Relaxed structures: Pnma YScO3(001) on Fm-3m Mg2Sn(110)

2 cells of YScO3(001) on 3 of Mg2Sn(110), with [010] along [1-1-2]; the film is strained by +4.6% and +2.1% in the plane and −2.5% along its normal. The learned potential PET-MAD placed the film on the substrate, for up to three pairs of terminations. DFT then relaxed up to 6 Å on each side of the interface, with the rest of the substrate held and the rest of the film rigid, and the same atoms of each slab alone.

The interface (60 Mg, 84 O, 28 Sc, 30 Sn and 28 Y atoms), relaxed in r2SCAN+rVV10:
230
Lattice="4.7641 6.7374 0 -9.5282 6.7374 0 0 0 56" pbc="T T F"
Sn -2.38 3.37 7.563
Sn -7.144 10.107 7.563
Sn -2.38 10.107 7.563
Mg 0.003 1.825 7.848
Mg -4.761 4.908 7.849
Mg 0.003 4.908 7.849
Mg -4.761 8.563 7.848
Mg 0.003 8.563 7.848
Mg -4.761 11.646 7.849
Mg -2.381 1.732 10.032
Mg -2.379 5.004 10.029
Mg 2.385 5.004 10.029
Mg -7.146 8.47 10.032
Mg -2.381 8.47 10.032
Mg -2.379 11.741 10.029
Sn -0.001 0 10.058
Sn -4.766 6.738 10.058
Sn -0.001 6.738 10.058
Mg 0 1.684 12.455
Sn -2.382 3.369 12.455
Sn 2.382 3.369 12.455
Mg -4.764 5.053 12.455
Mg 0 5.053 12.455
Mg -4.764 8.422 12.455
Mg 0 8.422 12.455
Sn -2.382 10.106 12.455
Mg -4.764 11.79 12.455
Sn 0 0 14.837
Mg -2.382 1.684 14.837
Mg -7.146 5.053 14.837
Mg -2.382 5.053 14.837
Mg 2.382 5.053 14.837
Sn -4.764 6.737 14.837
Sn 0 6.737 14.837
Mg -7.146 8.422 14.837
Mg -2.382 8.422 14.837
Mg 0 1.684 17.219
Sn -2.382 3.369 17.219
Sn 2.382 3.369 17.219
Mg -4.764 5.053 17.219
Mg 0 5.053 17.219
Mg -4.764 8.422 17.219
Mg 0 8.422 17.219
Sn -2.382 10.106 17.219
Mg -4.764 11.79 17.219
Sn 0 0 19.601
Mg -2.382 1.684 19.601
Mg -7.146 5.053 19.601
Mg -2.382 5.053 19.601
Mg 2.382 5.053 19.601
Sn -4.764 6.737 19.601
Sn 0 6.737 19.601
Mg -7.146 8.422 19.601
Mg -2.382 8.422 19.601
Mg 0 1.684 21.983
Sn -2.382 3.369 21.983
Sn 2.382 3.369 21.983
Mg -4.764 5.053 21.983
Mg 0 5.053 21.983
Mg -4.764 8.422 21.983
Mg 0 8.422 21.983
Sn -2.382 10.106 21.983
Mg -4.764 11.79 21.983
Sn 0 0 24.365
Mg -2.382 1.684 24.365
Mg -7.146 5.053 24.365
Mg -2.382 5.053 24.365
Mg 2.382 5.053 24.365
Sn -4.764 6.737 24.365
Sn 0 6.737 24.365
Mg -7.146 8.422 24.365
Mg -2.382 8.422 24.365
Mg -4.738 4.898 26.57
Mg -0.005 8.582 26.579
Mg -4.804 8.362 26.706
Sn -2.459 10.091 26.708
Mg -4.773 11.752 26.729
Mg 0.055 1.624 26.79
Sn -2.259 3.402 26.807
Mg -0.054 5.243 26.796
Sn 2.332 3.408 27.045
Sn -4.617 6.38 28.813
Sn -0.204 7.461 29.047
Mg -2.165 1.696 29.123
Mg -6.988 4.96 29.099
Mg -2.997 8.521 29.141
Sn -4.697 13.276 29.125
Mg -2.049 5.222 29.323
Mg 1.875 5.367 29.273
Mg -6.865 8.116 29.324
O -1.724 1.977 31.041
O -3.686 9.023 30.991
O -6.727 4.806 31.061
O -1.521 4.73 31.225
O 1.436 5.395 31.22
O -6.459 8.053 31.306
Sc -7.785 6.328 31.825
Sc -0.359 6.439 31.785
Y 3.273 6.634 31.878
Y -4.486 6.859 31.892
Y -1.725 9.532 31.884
Sc -5.395 9.852 31.934
Sc -2.995 3.2 31.983
Y 0.183 3.349 31.996
O 0.319 8.456 32.529
O -4.64 11.769 32.549
O 0.445 1.204 32.837
O -2.354 7.212 32.814
O -4.084 4.775 32.873
O 2.311 3.495 32.995
O -1.763 3.086 33.55
O -0.034 5.421 33.534
O -6.667 6.277 33.533
O -4.86 8.736 33.502
O 2.6 6.785 33.935
O -2.171 10.097 33.911
Y -2.13 5.215 34.339
Y -7.021 8.366 34.315
Sc 1.742 4.833 34.497
Sc -5.423 4.884 34.494
Sc -3.102 8.229 34.538
Sc -0.681 1.549 34.571
Y 0.798 7.99 34.703
Y -3.928 11.431 34.684
O 0.767 2.983 35.205
O -3.994 6.38 35.185
O -4.403 3.352 35.533
O -9.097 6.78 35.52
O -1.317 7.658 35.507
O -6.03 11.15 35.554
O -1.987 1.698 36.139
O -6.751 5.066 36.139
O 1.08 6.036 36.14
O -3.684 9.405 36.14
O -1.617 4.693 36.464
O -6.381 8.062 36.464
Y 3.18 6.351 37.004
Y -1.584 9.72 37.004
Sc -3.083 3.204 37.151
Sc -7.847 6.572 37.151
Sc -0.7 6.574 37.151
Sc -5.464 9.943 37.151
Y 0.182 3.426 37.297
Y -4.583 6.795 37.297
O 0.217 8.449 37.837
O -4.547 11.817 37.837
O 0.587 1.34 38.163
O 2.284 3.74 38.162
O -4.177 4.709 38.163
O -2.481 7.109 38.162
O -1.798 3.023 38.781
O -0.099 5.425 38.781
O -6.562 6.392 38.781
O -4.863 8.794 38.781
O 2.599 6.765 39.107
O -2.166 10.133 39.107
Y -2.2 5.111 39.648
Y -6.964 8.48 39.648
Sc -0.701 1.519 39.792
Sc -5.465 4.888 39.792
Sc 1.681 4.89 39.791
Sc -3.083 8.259 39.791
Y 0.799 8.035 39.937
Y -3.965 11.404 39.937
O 0.763 3.009 40.479
O -4.001 6.378 40.479
O -4.371 3.382 40.805
O -9.135 6.751 40.805
O -1.304 7.72 40.804
O -6.068 11.089 40.804
O -1.987 1.698 41.423
O -6.751 5.066 41.423
O 1.08 6.036 41.423
O -3.684 9.405 41.423
O -1.617 4.693 41.747
O -6.381 8.062 41.747
Y 3.18 6.351 42.288
Y -1.584 9.72 42.288
Sc -3.083 3.204 42.434
Sc -7.847 6.572 42.434
Sc -0.7 6.574 42.435
Sc -5.464 9.943 42.435
Y 0.182 3.426 42.58
Y -4.583 6.795 42.58
O 0.217 8.449 43.121
O -4.547 11.817 43.121
O 0.587 1.34 43.447
O 2.284 3.74 43.446
O -4.177 4.709 43.447
O -2.481 7.109 43.446
O -1.773 3.052 44.044
O -0.119 5.392 44.046
O -6.537 6.42 44.044
O -4.883 8.761 44.046
O 2.595 6.77 44.388
O -2.17 10.139 44.388
Y -2.208 5.114 44.928
Y -6.972 8.482 44.928
Sc -0.743 1.525 45.056
Sc -5.507 4.894 45.056
Sc 1.661 4.924 45.06
Sc -3.103 8.293 45.06
Y 0.807 8.029 45.278
Y -3.957 11.398 45.278
O 0.786 2.996 45.722
O -3.978 6.365 45.722
O -4.32 3.436 45.976
O -9.084 6.805 45.976
O -1.333 7.653 45.975
O -6.097 11.022 45.975
O -2.049 1.736 46.671
O -6.813 5.105 46.671
O 1.028 6.087 46.672
O -3.736 9.455 46.672
O -1.582 4.666 47.348
O -6.346 8.035 47.348
Y 3.145 6.383 47.599
Y -1.619 9.752 47.599
Sc -3.304 3.304 47.689
Sc -8.068 6.673 47.689
Sc -0.869 6.749 47.694
Sc -5.633 10.118 47.694
Y 0.33 3.317 47.782
Y -4.434 6.685 47.782
O 0.181 8.475 48.129
O -4.583 11.843 48.129
O 0.12 1.232 48.436
O 2.223 4.205 48.44
O -4.644 4.601 48.436
O -2.541 7.573 48.44

The strained slab of Pnma YScO3(001) alone (84 O, 28 Sc and 28 Y atoms), relaxed in r2SCAN+rVV10:
140
Lattice="4.7641 6.7374 0 -9.5282 6.7374 0 0 0 30.72" pbc="T T F"
O -1.531 1.923 6.706
O -3.717 8.941 6.708
O -6.313 5.095 6.775
O 1.23 5.653 6.777
O -1.527 4.745 7.066
O -6.379 7.999 7.061
Y 3.112 6.579 7.397
Y -1.794 9.749 7.395
Sc -2.873 3.209 7.519
Y 0.177 3.348 7.539
Sc -7.62 6.412 7.479
Sc -0.448 6.446 7.479
Y -4.498 6.853 7.547
Sc -5.376 9.775 7.517
O 0.209 8.542 7.835
O -4.612 11.831 7.837
O 0.563 1.26 8.454
O 2.299 3.628 8.508
O -4.047 4.758 8.508
O -2.395 7.184 8.454
O -1.767 3.073 9.179
O -4.88 8.777 9.178
O -0.035 5.689 9.262
O -6.754 6.279 9.256
O 2.598 6.83 9.448
O -2.204 10.149 9.447
Y -2.16 5.216 9.905
Y -7.03 8.436 9.906
Sc -0.682 1.559 10.127
Sc -5.406 4.888 10.099
Sc 1.724 4.867 10.095
Sc -3.089 8.26 10.124
Y 0.768 7.996 10.24
Y -3.913 11.483 10.241
O 0.771 3.041 10.774
O -4.001 6.396 10.774
O -4.415 3.354 11.112
O -9.127 6.795 11.119
O -1.314 7.742 11.12
O -6.027 11.181 11.11
O -1.986 1.724 11.726
O -6.75 5.092 11.726
O 1.081 6.062 11.727
O -3.683 9.431 11.727
O -1.616 4.719 12.051
O -6.38 8.088 12.051
Y 3.181 6.377 12.591
Y -1.583 9.746 12.591
Sc -3.082 3.23 12.737
Sc -7.846 6.598 12.737
Sc -0.699 6.6 12.738
Sc -5.463 9.969 12.738
Y 0.183 3.452 12.883
Y -4.582 6.821 12.883
O 0.219 8.475 13.424
O -4.546 11.844 13.424
O 2.285 3.766 13.749
O -2.479 7.135 13.749
O 0.588 1.366 13.75
O -4.176 4.735 13.75
O -1.797 3.049 14.367
O -0.098 5.451 14.367
O -6.561 6.418 14.367
O -4.862 8.82 14.367
O 2.599 6.791 14.693
O -2.165 10.159 14.693
Y -2.199 5.137 15.235
Y -6.963 8.506 15.235
Sc -0.7 1.545 15.379
Sc -5.464 4.914 15.379
Sc 1.682 4.916 15.378
Sc -3.082 8.285 15.378
Y 0.8 8.061 15.523
Y -3.964 11.43 15.523
O 0.764 3.035 16.066
O -4 6.404 16.066
O -4.37 3.408 16.392
O -9.134 6.777 16.392
O -1.303 7.746 16.39
O -6.067 11.115 16.39
O -1.986 1.724 17.009
O -6.75 5.092 17.009
O 1.081 6.062 17.01
O -3.683 9.431 17.01
O -1.616 4.719 17.334
O -6.38 8.088 17.334
Y 3.181 6.377 17.874
Y -1.583 9.746 17.874
Sc -3.082 3.23 18.02
Sc -7.846 6.598 18.02
Sc -0.699 6.6 18.021
Sc -5.463 9.969 18.021
Y 0.183 3.452 18.167
Y -4.582 6.821 18.167
O 0.219 8.475 18.707
O -4.546 11.844 18.707
O 0.588 1.366 19.033
O 2.285 3.766 19.032
O -4.176 4.735 19.033
O -2.479 7.135 19.032
O -1.772 3.078 19.631
O -0.118 5.418 19.632
O -6.536 6.446 19.631
O -4.882 8.787 19.632
O 2.595 6.796 19.975
O -2.169 10.165 19.975
Y -2.207 5.14 20.515
Y -6.971 8.508 20.515
Sc -0.742 1.551 20.643
Sc -5.506 4.92 20.643
Sc 1.662 4.95 20.646
Sc -3.102 8.319 20.646
Y 0.808 8.055 20.864
Y -3.956 11.424 20.864
O 0.787 3.022 21.309
O -3.977 6.391 21.309
O -4.319 3.462 21.563
O -9.083 6.831 21.563
O -1.331 7.679 21.562
O -6.096 11.048 21.562
O -2.048 1.762 22.258
O -6.812 5.131 22.258
O 1.029 6.112 22.259
O -3.735 9.481 22.259
O -1.581 4.692 22.935
O -6.345 8.061 22.935
Y 3.146 6.409 23.186
Y -1.618 9.778 23.186
Sc -3.303 3.33 23.275
Sc -8.067 6.699 23.275
Sc -0.868 6.775 23.28
Sc -5.632 10.144 23.28
Y 0.331 3.343 23.369
Y -4.433 6.711 23.369
O 0.182 8.501 23.715
O -4.582 11.869 23.715
O 0.121 1.258 24.023
O 2.224 4.231 24.027
O -4.643 4.627 24.023
O -2.54 7.599 24.027
